Relaxed structures: Pmmn Cu3Al(001) on P6/mmm LaGa2(0001)

3 cells of Cu3Al(001) on 4 of LaGa2(0001), with [100] along [11-20]; the film is strained by +2.6% and −2.9% in the plane and +0.6% along its normal. The learned potential PET-MAD placed the film on the substrate, for up to three pairs of terminations. DFT then relaxed up to 6 Å on each side of the interface, with the rest of the substrate held and the rest of the film rigid, and the same atoms of each slab alone.

The interface (18 Al, 54 Cu, 24 Ga and 12 La atoms), relaxed in r2SCAN+rVV10:
108
Lattice="4.2831 0 0 0 14.8372 0 0 0 38.4" pbc="T T F"
La 0.001 0.001 7.028
La 2.143 3.71 7.028
La 0.001 7.419 7.028
La 2.143 11.129 7.028
Ga 2.144 1.233 8.936
Ga 0.003 4.942 8.936
Ga 2.144 8.652 8.936
Ga 0.003 12.361 8.936
Ga 0.003 2.468 8.963
Ga 2.145 6.178 8.963
Ga 0.003 9.887 8.963
Ga 2.145 13.596 8.963
La 0.008 0 11.276
La 2.149 3.709 11.276
La 0.008 7.418 11.276
La 2.149 11.128 11.276
Ga 2.142 1.236 13.422
Ga 0 2.473 13.422
Ga 0 4.946 13.422
Ga 2.142 6.182 13.422
Ga 2.142 8.655 13.422
Ga 0 9.891 13.422
Ga 0 12.364 13.422
Ga 2.142 13.601 13.422
La 0.007 0.003 15.604
La 0.008 7.416 15.604
La 2.15 11.129 15.746
La 2.152 3.711 15.79
Ga 2.154 8.641 17.52
Ga 2.153 13.618 17.521
Ga 2.154 1.213 17.592
Ga 2.154 6.209 17.593
Ga 0.017 9.895 17.942
Ga 0.017 12.363 17.942
Ga 0.019 2.45 17.987
Ga 0.019 4.971 17.986
Cu 2.209 9.89 19.627
Cu 2.21 12.37 19.628
Cu 2.205 2.49 19.662
Cu 2.205 4.933 19.663
Cu 2.219 -0.001 19.756
Cu 2.218 7.424 19.756
Cu 0.068 11.13 20.31
Cu 0.074 1.255 20.365
Cu 0.074 6.169 20.365
Al 0.076 8.66 20.448
Al 0.077 13.6 20.447
Al 0.065 3.711 20.48
Al 2.213 11.13 21.849
Al 2.217 1.256 21.91
Cu 2.211 3.712 21.875
Al 2.216 6.168 21.91
Cu 2.217 8.665 21.916
Cu 2.218 13.597 21.916
Cu 0.076 0.011 22.651
Cu 0.073 2.47 22.69
Cu 0.073 4.954 22.69
Cu 0.076 7.413 22.651
Cu 0.073 9.906 22.667
Cu 0.074 12.355 22.667
Cu 2.216 2.488 24.108
Cu 2.216 4.936 24.108
Cu 2.217 7.426 24.111
Cu 2.216 9.899 24.098
Cu 2.216 12.363 24.098
Cu 2.218 14.836 24.111
Cu 0.075 1.239 24.902
Al 0.075 3.712 24.917
Cu 0.075 6.185 24.902
Al 0.075 8.658 24.917
Cu 0.075 11.131 24.902
Al 0.075 13.604 24.917
Al 2.216 1.239 26.336
Al 2.216 6.185 26.336
Al 2.216 11.131 26.336
Cu 2.216 3.712 26.351
Cu 2.216 8.658 26.351
Cu 2.216 13.604 26.351
Cu 0.074 0.006 27.12
Cu 0.075 2.472 27.121
Cu 0.074 4.952 27.12
Cu 0.075 7.418 27.121
Cu 0.074 9.897 27.12
Cu 0.075 12.364 27.121
Cu 2.216 0.01 28.583
Cu 2.216 2.468 28.583
Cu 2.216 4.955 28.583
Cu 2.216 7.414 28.583
Cu 2.216 9.901 28.583
Cu 2.216 12.36 28.583
Cu 0.074 1.238 29.297
Al 0.075 3.712 29.313
Cu 0.074 6.184 29.297
Al 0.075 8.658 29.313
Cu 0.074 11.129 29.297
Al 0.075 13.604 29.313
Cu 2.215 3.709 30.848
Cu 2.215 8.655 30.848
Cu 2.215 13.601 30.848
Al 2.213 1.238 30.945
Al 2.213 6.183 30.945
Al 2.213 11.129 30.945
Cu 0.071 2.48 31.469
Cu 0.071 4.94 31.469
Cu 0.071 7.426 31.469
Cu 0.071 9.886 31.469
Cu 0.071 12.371 31.469
Cu 0.071 14.832 31.469

The strained slab of Pmmn Cu3Al(001) alone (18 Al and 54 Cu atoms), relaxed in r2SCAN+rVV10:
72
Lattice="4.2831 0 0 0 14.8372 0 0 0 25.6" pbc="T T F"
Cu 2.225 0.014 6.924
Cu 2.225 2.465 6.924
Cu 2.225 4.96 6.924
Cu 2.225 7.41 6.924
Cu 2.225 9.906 6.924
Cu 2.225 12.356 6.924
Cu 0.085 1.239 7.549
Al 0.084 3.712 7.485
Cu 0.085 6.185 7.549
Al 0.084 8.658 7.485
Cu 0.085 11.131 7.549
Al 0.084 13.603 7.485
Al 2.227 1.24 9.071
Cu 2.227 3.713 9.104
Al 2.227 6.186 9.071
Cu 2.227 8.659 9.104
Al 2.227 11.132 9.071
Cu 2.227 13.605 9.104
Cu 0.086 0.002 9.827
Cu 0.086 2.478 9.827
Cu 0.086 4.948 9.827
Cu 0.086 7.424 9.827
Cu 0.086 9.894 9.827
Cu 0.086 12.37 9.827
Cu 2.228 0.001 11.288
Cu 2.228 2.48 11.288
Cu 2.228 4.947 11.288
Cu 2.228 7.426 11.288
Cu 2.228 9.893 11.288
Cu 2.228 12.371 11.288
Cu 0.086 1.24 12.074
Al 0.087 3.714 12.089
Cu 0.086 6.186 12.074
Al 0.087 8.659 12.089
Cu 0.086 11.132 12.074
Al 0.087 13.605 12.089
Al 2.228 1.241 13.508
Cu 2.228 3.713 13.523
Al 2.228 6.186 13.508
Cu 2.228 8.659 13.523
Al 2.228 11.132 13.508
Cu 2.228 13.605 13.523
Cu 0.086 0.007 14.292
Cu 0.087 2.474 14.293
Cu 0.086 4.953 14.292
Cu 0.087 7.419 14.293
Cu 0.086 9.899 14.292
Cu 0.087 12.365 14.293
Cu 2.228 0.011 15.755
Cu 2.228 2.47 15.755
Cu 2.228 4.957 15.755
Cu 2.228 7.415 15.755
Cu 2.228 9.903 15.755
Cu 2.228 12.361 15.755
Cu 0.085 1.239 16.469
Al 0.087 3.713 16.485
Cu 0.085 6.185 16.469
Al 0.087 8.659 16.485
Cu 0.085 11.131 16.469
Al 0.087 13.605 16.485
Cu 2.227 3.711 18.02
Cu 2.227 8.656 18.02
Cu 2.227 13.602 18.02
Al 2.225 1.239 18.117
Al 2.225 6.185 18.117
Al 2.225 11.13 18.117
Cu 0.083 2.481 18.641
Cu 0.083 4.941 18.641
Cu 0.083 7.427 18.641
Cu 0.083 9.887 18.641
Cu 0.083 12.373 18.641
Cu 0.083 14.833 18.641

The interface (18 Al, 54 Cu, 24 Ga and 12 La atoms), relaxed in r2SCAN+rVV10:
108
Lattice="4.2831 0 0 0 14.8372 0 0 0 38.4" pbc="T T F"
La 0.001 0.001 6.979
La 2.143 3.71 6.979
La 0.001 7.419 6.979
La 2.143 11.129 6.979
Ga 2.144 1.233 8.886
Ga 0.003 2.468 8.913
Ga 0.003 4.942 8.886
Ga 2.145 6.178 8.913
Ga 2.144 8.652 8.886
Ga 0.003 9.887 8.913
Ga 0.003 12.361 8.886
Ga 2.145 13.596 8.913
La 0.008 0 11.226
La 2.149 3.709 11.226
La 0.008 7.418 11.226
La 2.149 11.128 11.226
Ga 2.142 1.236 13.372
Ga 0 2.473 13.372
Ga 0 4.946 13.372
Ga 2.142 6.182 13.372
Ga 2.142 8.655 13.372
Ga 0 9.891 13.372
Ga 0 12.364 13.372
Ga 2.142 13.601 13.372
La 2.147 3.709 15.547
La 2.147 11.128 15.531
La 0.004 7.422 15.703
La 0.004 14.835 15.703
Ga 0.008 2.5 17.502
Ga 0.008 4.92 17.502
Ga 0.008 9.896 17.459
Ga 0.008 12.361 17.459
Ga 2.152 1.231 17.952
Ga 2.152 6.188 17.952
Ga 2.152 8.706 18.042
Ga 2.152 13.55 18.043
Cu 0.021 8.676 19.635
Cu 0.021 13.581 19.634
Cu 0.023 3.71 19.715
Al 0.021 1.239 19.775
Al 0.021 6.181 19.775
Al 0.027 11.129 19.795
Cu 2.164 7.426 20.349
Cu 2.164 14.832 20.349
Cu 2.165 2.463 20.433
Cu 2.165 4.957 20.433
Cu 2.167 9.869 20.434
Cu 2.167 12.389 20.435
Cu 0.027 2.488 21.911
Cu 0.027 4.933 21.911
Cu 0.026 7.444 21.87
Cu 0.027 9.879 21.925
Cu 0.027 12.379 21.925
Cu 0.026 14.814 21.87
Cu 2.169 1.226 22.641
Cu 2.169 6.195 22.641
Cu 2.169 11.129 22.624
Al 2.169 3.71 22.677
Al 2.168 8.648 22.688
Al 2.168 13.61 22.688
Al 0.028 1.237 24.11
Cu 0.028 3.711 24.137
Al 0.028 6.185 24.11
Cu 0.028 8.647 24.133
Al 0.028 11.129 24.128
Cu 0.027 13.612 24.133
Cu 2.169 0.002 24.924
Cu 2.17 2.473 24.925
Cu 2.169 4.948 24.924
Cu 2.17 7.419 24.925
Cu 2.169 9.894 24.924
Cu 2.17 12.365 24.925
Cu 0.028 0.001 26.342
Cu 0.028 2.475 26.341
Cu 0.028 4.946 26.342
Cu 0.028 7.421 26.341
Cu 0.028 9.892 26.342
Cu 0.028 12.367 26.341
Cu 2.169 1.236 27.115
Al 2.17 3.71 27.117
Cu 2.169 6.182 27.115
Al 2.17 8.656 27.117
Cu 2.169 11.127 27.115
Al 2.17 13.602 27.117
Al 0.027 1.238 28.574
Cu 0.027 3.709 28.599
Al 0.027 6.183 28.574
Cu 0.027 8.655 28.599
Al 0.027 11.129 28.574
Cu 0.027 13.601 28.599
Cu 2.168 0.001 29.317
Cu 2.169 2.472 29.317
Cu 2.168 4.947 29.317
Cu 2.169 7.418 29.317
Cu 2.168 9.893 29.317
Cu 2.169 12.364 29.317
Cu 0.03 0.003 30.851
Cu 0.03 2.467 30.85
Cu 0.03 4.948 30.851
Cu 0.03 7.412 30.85
Cu 0.03 9.894 30.851
Cu 0.03 12.358 30.85
Cu 2.173 1.236 31.476
Al 2.171 3.708 31.526
Cu 2.173 6.181 31.476
Al 2.171 8.654 31.526
Cu 2.173 11.127 31.476
Al 2.171 13.6 31.526

The strained slab of Pmmn Cu3Al(001) alone (18 Al and 54 Cu atoms), relaxed in r2SCAN+rVV10:
72
Lattice="4.2831 0 0 0 14.8372 0 0 0 25.6" pbc="T T F"
Al 0.036 1.237 6.893
Cu 0.037 3.71 6.944
Al 0.036 6.183 6.893
Cu 0.037 8.656 6.944
Al 0.036 11.129 6.893
Cu 0.037 13.602 6.944
Cu 2.178 0.001 7.56
Cu 2.178 2.473 7.56
Cu 2.178 4.946 7.56
Cu 2.178 7.418 7.56
Cu 2.178 9.892 7.56
Cu 2.178 12.364 7.56
Cu 0.037 0.001 9.094
Cu 0.036 2.475 9.094
Cu 0.037 4.947 9.094
Cu 0.036 7.421 9.094
Cu 0.037 9.893 9.094
Cu 0.036 12.367 9.094
Cu 2.179 1.238 9.811
Al 2.179 3.711 9.838
Cu 2.179 6.184 9.811
Al 2.179 8.656 9.838
Cu 2.179 11.129 9.811
Al 2.179 13.602 9.838
Al 0.037 1.238 11.302
Cu 0.037 3.711 11.307
Al 0.037 6.184 11.302
Cu 0.037 8.657 11.307
Al 0.037 11.13 11.302
Cu 0.037 13.603 11.307
Cu 2.178 0.003 12.091
Cu 2.179 2.474 12.092
Cu 2.178 4.949 12.091
Cu 2.179 7.42 12.092
Cu 2.178 9.895 12.091
Cu 2.179 12.366 12.092
Cu 0.037 0.001 13.509
Cu 0.037 2.476 13.508
Cu 0.037 4.947 13.509
Cu 0.037 7.422 13.508
Cu 0.037 9.893 13.509
Cu 0.037 12.368 13.508
Cu 2.178 1.237 14.281
Al 2.179 3.711 14.284
Cu 2.178 6.183 14.281
Al 2.179 8.657 14.284
Cu 2.178 11.128 14.281
Al 2.179 13.603 14.284
Al 0.036 1.238 15.741
Al 0.036 6.184 15.741
Al 0.036 11.13 15.741
Cu 0.037 3.71 15.766
Cu 0.037 8.656 15.766
Cu 0.037 13.602 15.766
Cu 2.178 0.002 16.484
Cu 2.178 2.473 16.484
Cu 2.178 4.948 16.484
Cu 2.178 7.419 16.484
Cu 2.178 9.894 16.484
Cu 2.178 12.365 16.484
Cu 0.039 0.003 18.018
Cu 0.039 2.468 18.017
Cu 0.039 4.949 18.018
Cu 0.039 7.413 18.017
Cu 0.039 9.895 18.018
Cu 0.039 12.359 18.017
Cu 2.182 1.236 18.643
Cu 2.182 6.182 18.643
Cu 2.182 11.128 18.643
Al 2.18 3.709 18.693
Al 2.18 8.655 18.693
Al 2.18 13.601 18.693

The interface (18 Al, 54 Cu, 24 Ga and 12 La atoms), relaxed in r2SCAN+rVV10:
108
Lattice="4.2831 0 0 0 14.8372 0 0 0 38.4" pbc="T T F"
Ga 2.144 1.227 6.874
Ga 0.002 2.464 6.874
Ga 0.002 4.937 6.874
Ga 2.144 6.173 6.874
Ga 2.144 8.646 6.874
Ga 0.002 9.882 6.874
Ga 0.002 12.355 6.874
Ga 2.144 13.592 6.874
La 0.006 -0.001 8.771
La 2.148 3.708 8.771
La 0.006 7.418 8.771
La 2.148 11.127 8.771
Ga 2.142 1.236 10.939
Ga 0 2.473 10.939
Ga 0 4.946 10.939
Ga 2.142 6.182 10.939
Ga 2.142 8.655 10.939
Ga 0 9.891 10.939
Ga 0 12.364 10.939
Ga 2.142 13.601 10.939
La 2.143 3.709 13.142
La 0.002 7.424 13.145
La 0.001 14.83 13.144
La 2.143 11.125 13.155
Ga 0.001 2.481 15.312
Ga 2.143 6.18 15.316
Ga 0.002 9.9 15.338
Ga 2.143 13.598 15.341
Ga 2.143 1.246 15.448
Ga 0.001 4.939 15.466
Ga 2.144 8.664 15.479
Ga 0 12.359 15.496
La 0.003 0.032 17.49
La 0.006 7.401 17.492
La 2.139 3.707 17.619
La 2.14 11.126 17.656
Cu 4.267 2.498 19.868
Cu 4.266 4.941 19.865
Cu 4.267 9.91 19.869
Cu 4.268 12.367 19.866
Cu 4.263 0.011 20.164
Cu 4.259 7.432 20.165
Cu 2.125 1.265 20.446
Cu 2.122 6.176 20.424
Al 2.122 8.684 20.447
Al 2.125 13.594 20.441
Al 2.125 3.723 20.735
Cu 2.125 11.14 20.654
Al 4.269 11.138 22.117
Al 4.271 1.295 22.163
Cu 4.269 3.719 22.19
Al 4.271 6.143 22.159
Cu 4.27 8.69 22.202
Cu 4.271 13.585 22.199
Cu 2.131 0.01 22.825
Cu 2.13 7.427 22.825
Cu 2.129 2.47 22.909
Cu 2.128 4.969 22.911
Cu 2.128 9.89 22.876
Cu 2.128 12.385 22.876
Cu 4.271 0.008 24.339
Cu 4.271 7.429 24.338
Cu 4.271 2.487 24.37
Cu 4.27 4.951 24.369
Cu 4.271 9.903 24.355
Cu 4.271 12.372 24.354
Cu 2.129 1.246 25.125
Al 2.13 3.719 25.141
Cu 2.129 6.191 25.125
Al 2.13 8.665 25.141
Cu 2.129 11.137 25.125
Al 2.13 13.61 25.141
Al 4.271 1.246 26.56
Cu 4.271 3.719 26.574
Al 4.271 6.192 26.56
Cu 4.271 8.664 26.574
Al 4.271 11.137 26.56
Cu 4.271 13.61 26.574
Cu 2.128 0.012 27.343
Cu 2.13 2.479 27.344
Cu 2.128 4.958 27.343
Cu 2.13 7.425 27.344
Cu 2.128 9.904 27.343
Cu 2.13 12.37 27.344
Cu 4.271 0.016 28.806
Cu 4.27 2.475 28.806
Cu 4.271 4.962 28.806
Cu 4.27 7.421 28.806
Cu 4.271 9.908 28.806
Cu 4.27 12.366 28.806
Cu 2.128 1.244 29.52
Al 2.13 3.719 29.536
Cu 2.128 6.19 29.52
Al 2.13 8.664 29.536
Cu 2.128 11.136 29.52
Al 2.13 13.61 29.536
Cu 4.269 3.716 31.072
Cu 4.269 8.662 31.072
Cu 4.269 13.607 31.072
Al 4.267 1.244 31.168
Al 4.267 6.19 31.168
Al 4.267 11.136 31.168
Cu 2.125 0.001 31.692
Cu 2.125 2.486 31.692
Cu 2.125 4.947 31.692
Cu 2.125 7.432 31.692
Cu 2.125 9.892 31.692
Cu 2.125 12.378 31.692
